Relaxed structures: amorphous SiO2/HfO2 with an oxide layer of 75% Ta and 25% Po

Each slab has the added oxide between SiO2 below and HfO2 above. Learned potentials melted, quenched and relaxed it. DFT then relaxed only its middle, for up to 12 steps.

A slab (Hf24O115Po2Si24Ta6), relaxed in r2SCAN:
171
Lattice="10.5 0 0 0 10.5 0 0 0 30" pbc="T T F"
O 7.656 1.917 5.548
O 2.867 2.865 5.512
O 5.545 3.432 5.479
O 0.218 3.483 5.474
O 0.972 0.906 5.611
O 0.403 8.743 5.668
O 8.999 10.304 5.667
O 10.279 6.094 5.785
O 8.203 4.44 5.883
Si 1.363 2.436 6.001
Si 7.058 3.302 6.096
Si 9.795 4.607 6.235
O 2.228 7.192 6.197
Si 0.024 10.211 6.189
Si 7.805 0.562 6.412
Si 4.264 2.882 6.359
Si 0.621 7.326 6.408
O 6.435 10.212 6.408
O 4.045 9.175 6.658
O 4.459 1.349 6.887
Si 3.308 7.849 7.206
Si 5.028 10.358 7.191
O 4.31 6.599 7.496
O 1.403 2.57 7.623
O 4.238 3.925 7.616
O 6.815 3.069 7.667
O 10.083 4.404 7.846
O 0.079 10.281 7.826
O 8.265 0.832 7.958
O 2.075 5.135 8.028
O 0.199 7.421 7.992
Si 3.682 5.298 8.25
Si 1.043 3.939 8.422
O 7.513 5.606 8.448
O 2.537 8.238 8.595
O 5.268 10.115 8.77
Si 9.358 0.05 8.879
Si 7.171 4.167 8.857
Si 1.101 7.87 9.261
O 8.728 9.158 9.457
O 3.795 5.679 9.832
O 8.141 3.301 10.033
O 1.372 3.659 9.997
O 5.918 4.104 10.023
O 9.959 0.874 10.138
O 0.877 9.209 10.162
O 2.061 1.123 10.324
Si 5.202 9.656 10.302
O 0.953 6.765 10.487
O 4.307 8.315 10.521
Si 0.816 0.192 10.711
Si 2.201 2.628 10.902
Si 4.114 6.771 10.937
Si 8.108 8.734 10.887
O 6.639 9.365 10.973
O 4.598 0.384 11.13
Si 6.971 3.554 11.123
O 8 7.138 11.169
O 3.748 2.855 11.285
O 5.447 6.402 11.797
Si 4.771 1.759 11.932
O 6.296 2.322 11.956
Si 7.059 6.27 12.141
O 2.945 6.7 12.116
Si 1.295 6.82 12.084
O 9.028 9.347 12.069
O 7.436 4.713 12.214
O 0.741 0.129 12.369
O 1.459 2.651 12.358
O 0.885 8.201 12.803
O 0.611 5.633 13.053
Si 10.181 9.258 13.205
O 4.376 1.398 13.464
O 6.969 6.971 13.635
Ta 0.633 1.711 13.737
O 4.842 9.305 13.841
O 9.945 3.148 14.008
Po 4.968 7.269 14.111
O 9.987 0.245 14.261
O 5.137 4.952 14.528
O 9.518 8.47 14.498
Ta 10.406 4.868 14.664
Ta 5.207 0.369 14.867
O 7.026 0.026 15.025
O 1.716 2.037 15.218
O 8.963 5.804 15.2
O 1.635 5.081 15.479
O 5.387 2.21 15.596
Hf 8.728 9.846 15.709
O 5.973 7.656 15.917
Ta 5.295 3.981 16.039
O 3.443 7.545 15.991
O 10.345 3.897 16.54
Hf 7.605 6.542 16.483
O 4.429 10.361 16.5
Hf 1.887 3.246 16.831
O 3.61 4.476 16.805
O 6.854 4.678 16.769
Ta 2.302 6.327 16.861
O 8.527 8.308 17.045
O 9.376 0.585 17.077
O 0.806 7.364 17.123
Hf 4.682 8.161 17.608
O 3.072 2.176 18.077
O 8.924 5.948 18.207
O 6.235 6.812 18.189
O 1.464 5.018 18.251
O 5.904 2.159 18.447
O 3.421 6.663 18.413
Hf 4.37 0.699 18.546
O 0.67 2.466 18.466
Hf 9.944 7.854 18.546
O 3.289 9.395 18.521
O 5.897 9.621 18.45
Hf 10.008 4.265 18.55
Hf 9.834 0.951 18.925
O 0.339 9.62 18.855
O 8.566 2.962 19.215
O 8.138 0.603 19.936
Po 7.075 6.23 19.929
O 8.307 8.061 19.866
Ta 6.864 2.394 19.985
Hf 2.029 2.559 20.136
Hf 2.23 5.99 20.148
Hf 2.038 9.475 20.111
Hf 6.898 9.512 20.136
O 3.099 0.763 20.225
O 0.46 7.212 20.158
O 3.091 4.182 20.407
O 6.132 4.099 20.455
O 0.388 4.194 20.473
O 5.698 0.772 20.551
O 0.535 0.868 20.611
O 5.793 7.697 20.593
O 2.915 7.785 20.67
O 1.622 2.455 22.209
O 6.871 2.454 22.208
O 1.624 5.956 22.211
O 6.874 5.956 22.21
O 1.623 9.454 22.209
O 6.873 9.454 22.21
O 4.344 2.453 22.404
O 9.595 2.452 22.403
O 4.344 5.951 22.405
O 9.595 5.952 22.405
O 4.345 9.45 22.405
O 9.594 9.452 22.405
Hf 0.208 0.702 22.692
Hf 5.458 0.702 22.692
Hf 0.21 4.201 22.693
Hf 5.458 4.201 22.693
Hf 0.209 7.703 22.693
Hf 5.459 7.702 22.694
Hf 2.873 2.45 23.793
Hf 8.122 2.45 23.793
Hf 2.873 5.95 23.796
Hf 8.123 5.95 23.795
Hf 2.873 9.449 23.795
Hf 8.123 9.45 23.793
O 1.577 0.704 24.166
O 4.018 0.7 24.215
O 6.826 0.706 24.166
O 9.268 0.7 24.216
O 1.576 4.204 24.167
O 4.019 4.2 24.219
O 6.827 4.204 24.165
O 9.269 4.2 24.218
O 1.576 7.706 24.169
O 4.017 7.698 24.218
O 6.826 7.704 24.169
O 9.267 7.7 24.217

A slab (Hf24O115Po2Si24Ta6), relaxed in r2SCAN:
171
Lattice="10.5 0 0 0 10.5 0 0 0 30" pbc="T T F"
O 1.528 5.65 5.353
O 10.086 7.745 5.453
O 7.409 8.107 5.541
O 4.692 8.739 5.494
O 2.846 0.21 5.602
O 0.362 1.265 5.628
O 2.357 2.89 5.555
O 3.949 4.829 5.978
Si 0.961 7.053 6.035
O 2.122 8.178 5.973
O 8.904 10.155 6.022
Si 1.901 1.433 6.117
Si 2.369 4.428 6.108
Si 8.849 8.543 6.174
Si 3.306 9.261 6.201
O 8.444 2.309 6.254
O 6.804 4.389 6.267
Si 5.981 8.136 6.304
Si 9.491 1.085 6.474
Si 5.364 5.053 6.748
O 5.612 6.641 6.788
Si 8.04 3.655 7.077
O 9.398 4.539 7.329
O 1.598 4.3 7.564
O 0.579 6.617 7.552
O 6.166 9.104 7.612
O 1.927 1.31 7.749
O 8.875 8.168 7.748
O 3.611 9.394 7.8
O 9.86 1.13 8.061
Si 0.256 5.11 8.067
O 5.057 4.369 8.179
O 7.438 3.297 8.554
Si 4.966 9.235 8.691
Si 0.757 1.27 8.866
Si 6.069 3.778 9.276
Si 8.889 8.095 9.365
O 4.953 7.86 9.55
O 0.421 5.468 9.646
O 0.745 2.663 9.727
O 5.071 10.453 9.734
O 10.435 8.072 9.854
O 8.095 9.397 9.91
O 0.815 0.129 10.04
O 2.471 7.458 10.005
O 5.265 2.617 10.054
O 8.235 6.839 10.224
O 6.322 4.952 10.336
Si 0.971 6.91 10.277
Si 3.892 7.643 10.764
O 2.866 3.18 11.216
Si 1.268 2.888 11.252
Si 4.401 2.732 11.416
Si 5.029 10.325 11.356
O 4.263 6.279 11.542
Si 8.027 9.752 11.502
Si 0.319 0.153 11.641
O 9.168 0.371 11.737
Si 5.578 5.345 11.721
O 4.103 9.008 11.686
O 1.031 6.611 11.856
Si 8.11 6.812 11.88
O 6.544 10.254 11.902
O 4.404 1.2 12.006
O 0.45 4.025 12.006
O 1.02 1.558 12.145
O 5.087 3.902 12.34
O 8.293 8.366 12.327
O 6.693 6.245 12.454
O 9.187 5.861 12.619
Si 0.25 5.469 12.665
O 0.658 9.52 12.689
O 0.907 5.408 14.14
Po 2.985 1.623 14.575
O 2.717 7.651 14.869
Po 10.376 9.887 14.905
O 2.002 10.163 15.057
O 3.908 3.198 15.42
O 8.145 9.421 15.364
O 1.246 2.264 15.477
O 0.175 8.016 15.489
O 4.235 0.395 15.618
Ta 1.361 6.479 15.606
O 5.349 8.39 15.578
Ta 3.559 9.049 15.844
Ta 7.106 8.361 16.461
O 7.535 6.504 16.551
O 2.704 5.71 16.661
O 10.389 5.776 16.73
O 10.496 0.297 16.872
Hf 3.847 4.125 17.142
Ta 0.617 2.01 17.283
O 2.827 8.754 17.51
O 9.673 3.059 17.596
O 8.871 8.26 17.723
O 2.344 2.976 17.798
O 5.67 3.795 17.771
Ta 9.004 6.323 17.837
O 6.171 8.909 17.995
O 8.317 5.002 19.162
O 10.377 6.876 19.193
O 0.719 1.789 19.308
O 3.858 4.659 19.409
O 4.356 7.407 19.498
O 4.13 2.111 19.586
O 7.614 2.325 19.58
O 7.541 7.342 19.583
Hf 2.638 8.665 19.591
O 0.697 9.51 19.6
O 4.29 9.868 19.615
Hf 5.794 3.233 19.652
Hf 9.442 3.248 19.705
O 0.682 4.39 19.689
O 7.659 9.868 19.765
Hf 2.373 3.232 19.939
Ta 5.945 8.58 19.913
Hf 9.332 8.596 19.85
O 2.244 7.04 20.789
Hf 0.683 0.521 21.044
Hf 0.535 5.911 21.004
Hf 4.111 5.964 20.96
Hf 4.173 0.726 21.104
Hf 7.684 0.838 21.101
Hf 7.682 5.961 21.065
O 9.522 1.819 21.188
O 5.949 4.605 21.207
O 5.899 1.806 21.336
O 2.334 1.787 21.352
O 5.899 7.131 21.354
O 9.371 7.152 21.402
O 2.471 9.758 21.447
O 9.303 4.531 21.475
O 2.457 4.591 21.545
O 5.887 9.766 21.52
O 9.468 9.836 21.537
O 0.657 0.437 23.165
O 4.158 0.436 23.166
O 7.66 0.439 23.166
O 0.66 5.685 23.164
O 4.159 5.686 23.161
O 7.658 5.688 23.164
O 0.663 3.16 23.36
O 4.161 3.159 23.361
O 7.661 3.161 23.359
O 0.665 8.411 23.362
O 4.161 8.409 23.362
O 7.661 8.411 23.36
Hf 2.412 4.274 23.648
Hf 5.911 4.275 23.647
Hf 9.412 4.275 23.646
Hf 9.413 9.524 23.649
Hf 2.413 9.525 23.651
Hf 5.911 9.525 23.651
Hf 0.661 1.688 24.749
Hf 7.662 1.689 24.749
Hf 0.662 6.938 24.748
Hf 4.161 6.937 24.748
Hf 7.66 6.939 24.748
Hf 4.161 1.689 24.751
O 2.409 0.396 25.121
O 5.911 0.396 25.121
O 9.411 0.392 25.121
O 2.413 5.646 25.118
O 5.909 5.645 25.118
O 9.41 5.643 25.119
O 2.412 2.837 25.178
O 5.912 2.837 25.175
O 9.411 2.834 25.172
O 2.412 8.086 25.18
O 5.911 8.086 25.177
O 9.412 8.083 25.172

A slab (Hf24O115Po2Si24Ta6), relaxed in r2SCAN:
171
Lattice="10.5 0 0 0 10.5 0 0 0 30" pbc="T T F"
O 2.196 9.582 5.353
O 3.457 1.497 5.492
O 4.907 9.695 5.511
O 2.229 6.995 5.638
O 3.56 4.339 5.735
O 10.252 8.343 5.868
Si 3.481 10.419 5.923
Si 1.383 8.343 6.072
O 7.583 8.795 6.123
Si 3.714 2.834 6.422
Si 2.72 5.62 6.402
O 10.402 2.577 6.633
Si 6.082 9.27 6.588
O 9.355 0.16 6.708
O 1.267 4.969 6.722
Si 9.071 9.065 6.779
O 5.261 2.635 6.942
O 6.335 0.138 7.403
Si 0.986 3.529 7.396
Si 9.438 1.567 7.489
O 2.467 2.821 7.519
O 5.471 8.047 7.451
O 7.912 2.169 7.641
O 3.667 6.087 7.648
O 3.37 10.364 7.563
O 1.453 8.596 7.677
Si 6.341 1.71 7.758
O 9.073 8.654 8.367
Si 4.519 7.212 8.46
Si 2.511 9.425 8.581
O 0.241 3.894 8.77
O 10.253 1.353 8.882
O 9.43 6.233 9.108
O 5.779 1.763 9.244
O 3.45 8.221 9.171
Si 9.733 7.752 9.543
O 5.285 6.468 9.66
O 1.872 10.435 9.656
Si 9.975 4.842 9.833
O 0.816 7.714 10.021
Si 0.7 0.958 10.133
O 8.817 3.971 10.582
Si 5.357 2.028 10.752
O 1.308 2.264 10.893
O 9.007 8.322 10.874
O 3.85 2.54 10.969
O 0.498 5.32 10.993
Si 5.941 6.8 11.104
O 6.128 8.412 11.14
O 10.332 0.153 11.217
O 6.323 3.249 11.171
O 7.25 5.86 11.151
Si 1.221 6.743 11.285
O 5.32 0.543 11.444
Si 7.512 4.294 11.508
O 2.757 6.444 11.628
O 7.768 10.461 11.627
Si 9.173 9.69 11.734
Si 2.546 2.58 11.909
Si 6.302 9.842 11.882
O 5.14 6.29 12.433
O 0.648 7.456 12.601
O 2.623 3.99 12.733
O 2.492 1.421 13.053
O 7.589 4.121 13.118
Ta 3.568 5.598 13.204
O 9.457 9.312 13.279
O 6.066 9.524 13.458
Si 10.103 7.896 13.721
O 5.608 2.061 13.878
O 8.921 6.787 13.869
Si 1.778 0.936 14.429
O 2.72 6.703 14.399
O 1.876 9.82 14.415
O 0.268 1.493 14.569
Ta 6.764 3.259 14.631
Po 4.857 0.035 14.697
O 4.743 4.686 14.698
O 8.163 2.024 14.806
O 0.319 7.909 15.171
O 4.104 8.706 15.379
O 10.371 4.973 15.521
Si 9.491 1.495 15.562
Ta 8.839 6.121 15.648
Ta 2.266 8.293 15.582
O 2.726 1.388 15.677
O 7.474 4.916 15.688
O 9.222 10.436 16.042
O 7.919 7.931 16.136
O 6.228 10.358 16.185
O 5.838 2.973 16.477
Ta 4.584 4.463 16.653
O 2.715 4.294 16.756
O 9.655 2.353 16.875
Ta 7.788 9.605 16.878
O 2.056 6.927 16.994
Hf 0.913 5.121 17.186
O 2.247 9.511 17.264
O 5.212 6.024 17.395
O 9.678 6.377 17.421
Po 2.398 1.01 17.852
O 7.654 0.754 18.378
O 4.443 0.731 18.459
O 0.396 0.744 18.647
O 4.544 3.546 18.563
O 0.363 3.667 18.588
O 7.932 8.764 18.649
O 4.252 8.551 18.816
Hf 5.989 2.063 18.884
Hf 9.371 2.103 18.857
O 7.64 3.336 18.864
Hf 2.341 7.686 18.901
O 0.448 8.569 18.948
O 7.515 6.284 19.075
O 0.997 6.089 19.244
Hf 5.586 6.996 19.224
Hf 9.394 7.191 19.259
O 3.631 6.159 19.555
O 2.445 0.39 20.027
Hf 0.551 9.996 20.323
Hf 4.267 9.95 20.262
Hf 7.672 9.954 20.338
O 5.979 0.599 20.421
Hf 4.159 4.405 20.367
Hf 0.537 4.502 20.41
Hf 7.603 4.686 20.369
O 9.285 0.625 20.481
O 5.794 5.651 20.696
O 9.377 5.747 20.657
O 5.954 8.506 20.738
O 5.849 3.155 20.762
O 9.429 3.231 20.766
O 2.35 3.572 20.808
O 2.365 8.517 20.803
O 9.284 8.561 20.859
O 0.623 4.444 22.478
O 4.122 4.443 22.48
O 7.624 4.445 22.479
O 0.623 9.692 22.46
O 4.119 9.691 22.46
O 7.622 9.692 22.462
O 0.624 1.921 22.669
O 4.127 1.919 22.669
O 7.626 1.921 22.67
O 0.623 7.166 22.661
O 4.124 7.167 22.663
O 7.624 7.166 22.662
Hf 2.374 8.284 22.945
Hf 5.874 8.283 22.945
Hf 9.374 8.282 22.945
Hf 2.376 3.035 22.965
Hf 5.875 3.035 22.965
Hf 9.374 3.037 22.965
Hf 0.625 0.446 24.048
Hf 4.125 0.445 24.048
Hf 7.626 0.446 24.049
Hf 0.624 5.702 24.058
Hf 4.123 5.703 24.059
Hf 7.623 5.703 24.059
O 2.372 4.411 24.433
O 5.874 4.411 24.433
O 9.372 4.411 24.434
O 2.375 9.658 24.413
O 5.872 9.657 24.412
O 9.377 9.656 24.413
O 2.375 1.596 24.484
O 5.877 1.595 24.487
O 9.375 1.595 24.486
O 2.373 6.852 24.478
O 5.873 6.853 24.48
O 9.373 6.852 24.48

A slab (Hf24O115Po2Si24Ta6), relaxed in r2SCAN:
171
Lattice="10.5 0 0 0 10.5 0 0 0 30" pbc="T T F"
O 2.8 1.732 5.3
O 3.78 4.45 5.393
O 2.109 9.531 5.533
O 5.702 6.305 5.648
O 2.849 6.98 5.725
Si 4.111 5.93 6.044
Si 3.501 2.99 6.082
O 8.087 7.658 6.119
Si 2.239 0.499 6.231
O 0.204 7.961 6.431
Si 1.842 8.138 6.374
O 8.111 5.045 6.521
Si 7.133 6.383 6.52
O 4.866 2.257 6.572
O 9.102 10.183 6.636
O 0.777 1.049 6.657
O 8.94 2.442 6.945
Si 9.228 8.556 6.888
Si 9.775 1.052 7.245
O 2.535 3.349 7.347
O 3.264 0.193 7.512
Si 8.142 3.76 7.546
O 4.159 5.885 7.668
O 6.579 3.515 7.824
O 2.259 8.384 7.943
Si 5.511 2.351 8.047
O 6.653 6.576 8.063
O 4.837 8.443 8.076
Si 3.508 9.333 8.406
Si 5.133 6.892 8.511
O 8.918 8.432 8.479
O 6.283 1.079 8.692
O 9.939 0.973 8.865
Si 2.794 3.078 8.916
O 4.367 2.756 9.116
O 8.663 4.085 9.057
O 1.892 1.802 9.285
Si 0.68 0.969 9.914
O 3.697 9.811 9.915
O 2.429 4.248 9.966
O 4.852 6.439 10.018
Si 8.457 8.82 10.038
O 7.794 10.266 10.106
Si 6.755 0.949 10.242
O 1.131 9.936 10.205
Si 8.096 3.784 10.517
O 7.524 2.288 10.731
O 6.904 4.835 10.674
O 7.34 7.876 10.78
Si 5.514 5.461 11.124
O 5.507 0.651 11.232
O 9.585 8.915 11.206
O 0.382 1.597 11.392
Si 4.041 10.459 11.352
O 9.298 4.144 11.529
O 4.596 4.187 11.526
Si 2.984 4.31 11.492
O 1.157 7.502 11.454
Si 0.668 9.037 11.484
O 2.921 1.032 11.867
O 2.808 5.748 12.147
O 5.854 6.444 12.349
Si 7.213 7.332 12.322
O 4.001 9.267 12.434
Si 1.6 1.807 12.467
O 2.19 3.315 12.462
O 8.559 6.49 12.569
Si 1.545 6.557 12.698
Si 9.351 5.122 12.813
O 1.276 9.625 12.895
O 0.372 5.541 13.146
O 7.065 8.29 13.634
O 0.969 1.702 13.979
O 8.616 4.306 13.993
O 2.163 7.33 13.971
Ta 2.908 9.286 14.038
O 3.535 0.461 14.58
O 5.692 2.874 14.786
O 6.17 5.779 14.822
O 4.466 8.175 14.761
Ta 7.051 4.153 15.065
Po 3.839 6.136 15.332
Ta 6.402 8.018 15.412
Hf 4.063 2.078 15.699
Ta 0.245 1.771 15.768
O 9.905 0.059 15.947
O 2.122 9.091 15.875
O 8.817 2.356 16.001
O 3.346 3.941 16.048
O 6.772 9.677 16.08
O 0.396 3.678 16.348
O 7.878 7.283 16.377
O 2.219 6.288 16.642
O 1.964 1.567 16.704
O 7.494 4.356 16.774
O 5.085 6.972 16.824
Po 8.249 0.384 17.247
O 5.011 1.704 17.271
O 10.497 7.341 17.443
Ta 1.659 8.192 17.418
Hf 1.986 4.336 17.545
Hf 9.126 3.594 17.779
O 10.146 1.647 18.074
Ta 8.623 7.353 18.125
O 8.934 9.329 18.389
O 8.862 5.544 18.537
O 0.956 9.623 18.497
O 3.121 7.95 18.618
Hf 1.507 1.113 18.816
O 0.364 4.31 18.829
O 6.184 5.148 18.811
O 3.359 5.282 18.787
O 6.547 0.097 18.924
O 3.32 0.155 18.993
Hf 4.96 6.641 18.997
O 2.555 2.847 19.079
O 6.927 7.737 19.073
Hf 4.966 1.253 19.202
O 7.877 2.909 19.189
O 9.594 7.452 20.001
O 5.024 2.887 20.337
Hf 6.741 4.116 20.322
Hf 10.178 5.544 20.308
Hf 3.161 9.127 20.439
Hf 6.652 9.301 20.445
Hf 10.322 9.302 20.421
Hf 3.315 4.195 20.499
O 4.88 8.066 20.485
O 1.257 0.397 20.753
O 1.471 8.23 20.82
O 4.886 5.415 20.94
O 4.99 0.044 20.954
O 1.571 5.243 20.98
O 8.375 5.177 21.025
O 8.47 10.137 20.954
O 3.202 4.096 22.59
O 6.702 4.095 22.592
O 10.201 4.096 22.594
O 3.202 9.344 22.591
O 6.701 9.345 22.591
O 10.2 9.346 22.59
O 3.202 1.371 22.786
O 6.702 1.372 22.788
O 10.201 1.373 22.788
O 3.202 6.622 22.788
O 6.703 6.622 22.788
O 10.203 6.624 22.784
Hf 1.451 0.26 23.073
Hf 4.952 0.259 23.075
Hf 8.45 0.261 23.075
Hf 1.451 5.51 23.076
Hf 4.952 5.51 23.076
Hf 8.452 5.509 23.075
Hf 3.202 2.845 24.174
Hf 6.702 2.847 24.176
Hf 10.202 2.845 24.176
Hf 3.202 8.096 24.175
Hf 6.703 8.094 24.175
Hf 10.202 8.095 24.174
O 1.455 4.14 24.548
O 4.948 4.14 24.549
O 1.45 9.39 24.546
O 4.951 9.39 24.548
O 8.45 9.39 24.548
O 1.451 1.699 24.598
O 4.952 1.699 24.6
O 8.452 1.701 24.6
O 8.448 4.141 24.55
O 1.451 6.949 24.6
O 4.952 6.949 24.6
O 8.454 6.949 24.6

A slab (Hf24O115Po2Si24Ta6), relaxed in r2SCAN:
171
Lattice="10.5 0 0 0 10.5 0 0 0 30" pbc="T T F"
O 2.996 5.014 5.208
O 5.246 6.572 5.549
O 5.366 3.873 5.609
Si 4.455 5.193 5.911
O 7.318 8.254 6.144
O 0.257 4.085 6.173
O 7.016 1.911 6.348
Si 1.819 4.564 6.276
O 10.146 8.079 6.497
Si 5.887 7.631 6.634
O 3.101 0.407 6.729
O 2.465 3.141 6.797
Si 5.922 2.995 6.869
O 1.563 6.036 6.939
O 4.772 8.794 6.886
Si 8.675 8.676 6.981
O 8.685 10.321 7.03
O 2.119 8.527 7.315
Si 8.118 1.306 7.382
Si 0.922 7.451 7.378
Si 3.167 1.871 7.477
O 9.255 2.443 7.493
Si 3.418 9.474 7.462
O 4.739 2.2 7.625
Si 10.026 3.853 7.626
O 4.248 5.209 7.569
O 6.521 4.073 7.96
O 9.201 5.213 8.026
O 6.17 6.789 8.007
O 8.483 7.932 8.407
Si 5.619 5.339 8.479
O 7.323 1.287 8.796
O 0.644 3.569 8.78
O 2.486 1.594 8.933
Si 9.276 6.598 8.925
O 0.328 7.123 8.872
O 3.622 9.763 9.065
Si 2.807 0.359 9.977
O 5.355 5.425 10.035
O 8.313 6.277 10.179
Si 7.533 0.888 10.341
Si 0.826 3.872 10.377
O 1.488 10.078 10.582
O 8.16 9.921 10.662
O 8.485 2.094 10.93
O 2.239 4.468 10.977
O 10.146 4.778 10.982
O 6.102 0.903 11.053
O 0.726 2.37 11.063
O 3.577 0.919 11.299
O 4.844 3.221 11.278
Si 5.327 4.739 11.476
Si 4.923 1.696 11.781
Si 9.838 2.022 11.862
O 10.053 8.571 11.909
Si 0.649 9.814 11.93
Si 8.421 8.979 11.967
Po 8.557 5.76 12.082
O 6.779 4.778 12.181
O 7.641 7.609 12.178
O 10.123 0.493 12.323
O 4.191 5.525 12.355
Si 2.68 4.931 12.459
O 1.566 6.012 13.03
O 9.517 2.859 13.215
O 1.622 9.712 13.243
O 7.951 9.784 13.302
O 5.285 1.769 13.365
O 2.77 3.798 13.66
Si 1.237 6.517 14.528
O 7.426 6.433 14.72
O 10.194 6.92 14.828
O 5.371 4.099 14.919
O 2.06 7.845 14.941
Si 8.032 10.049 14.874
O 9.378 0.485 15.022
O 0.59 3.709 14.956
O 4.598 7.315 15.049
Ta 9.772 2.379 15.11
Ta 5.851 2.125 15.177
Si 2.151 3.937 15.158
Po 0.86 9.637 15.154
O 6.818 0.471 15.332
O 7.955 3.054 15.25
O 1.265 1.161 15.42
Ta 5.678 5.888 15.413
O 2.122 5.543 15.552
O 4.35 1.229 15.836
O 8.325 8.784 15.851
Ta 8.655 6.866 16.188
O 2.714 3.069 16.373
O 2.53 9.711 16.501
Hf 3.135 7.401 16.703
Ta 2.721 1.17 16.837
O 9.58 5.311 16.75
O 7.071 5.717 16.895
O 9.722 2.624 17.013
O 6.211 2.648 17.062
O 4.587 5.966 17.093
Hf 7.936 3.856 17.173
O 1.482 7.006 17.753
O 9.117 7.403 18.222
O 1.457 1.31 18.315
O 3.899 0.761 18.494
O 3.839 8.036 18.564
O 1.108 4.115 18.704
Hf 0.067 5.894 18.716
O 6.416 7.785 18.678
O 6.458 0.64 18.82
O 9.331 0.927 18.823
O 6.548 4.255 18.809
O 4.058 4.146 18.929
O 9.116 4.073 18.858
Hf 5.35 5.969 19.045
Ta 10.436 2.43 19.051
Hf 5.413 2.469 19.075
Hf 5.396 9.473 19.155
Hf 8.067 7.773 20.128
Hf 2.588 0.717 20.215
Hf 2.573 4.223 20.209
O 1.536 6.091 20.234
Hf 2.604 7.829 20.238
O 1.593 9.495 20.159
Hf 7.996 0.598 20.266
Hf 7.861 4.307 20.404
O 1.435 2.414 20.491
O 6.843 2.478 20.505
O 6.835 6.067 20.497
O 9.379 6.031 20.557
O 4.076 6.111 20.629
O 6.78 9.387 20.569
O 4.049 2.322 20.675
O 9.392 2.533 20.743
O 9.227 9.412 20.697
O 4.086 9.55 20.693
O 8.179 0.747 22.346
O 8.18 4.224 22.348
O 8.192 7.735 22.343
O 2.928 0.747 22.357
O 2.929 4.225 22.356
O 2.941 7.735 22.352
O 0.22 7.733 22.543
O 5.468 7.734 22.54
O 0.209 0.737 22.553
O 5.457 0.737 22.552
O 0.209 4.23 22.553
O 5.458 4.23 22.552
Hf 4.341 2.484 22.843
Hf 9.592 2.483 22.836
Hf 4.353 5.983 22.834
Hf 9.605 5.981 22.83
Hf 4.352 9.484 22.836
Hf 9.605 9.484 22.828
Hf 1.683 0.735 23.944
Hf 6.936 0.736 23.935
Hf 1.684 4.23 23.943
Hf 6.936 4.23 23.936
Hf 1.69 7.732 23.937
Hf 6.942 7.733 23.928
O 2.979 2.486 24.325
O 8.229 2.485 24.316
O 2.987 5.982 24.307
O 8.237 5.982 24.298
O 2.986 9.486 24.308
O 8.238 9.487 24.297
O 0.535 2.483 24.366
O 5.787 2.485 24.365
O 0.546 5.986 24.361
O 5.797 5.988 24.356
O 0.545 9.48 24.359
O 5.798 9.481 24.358
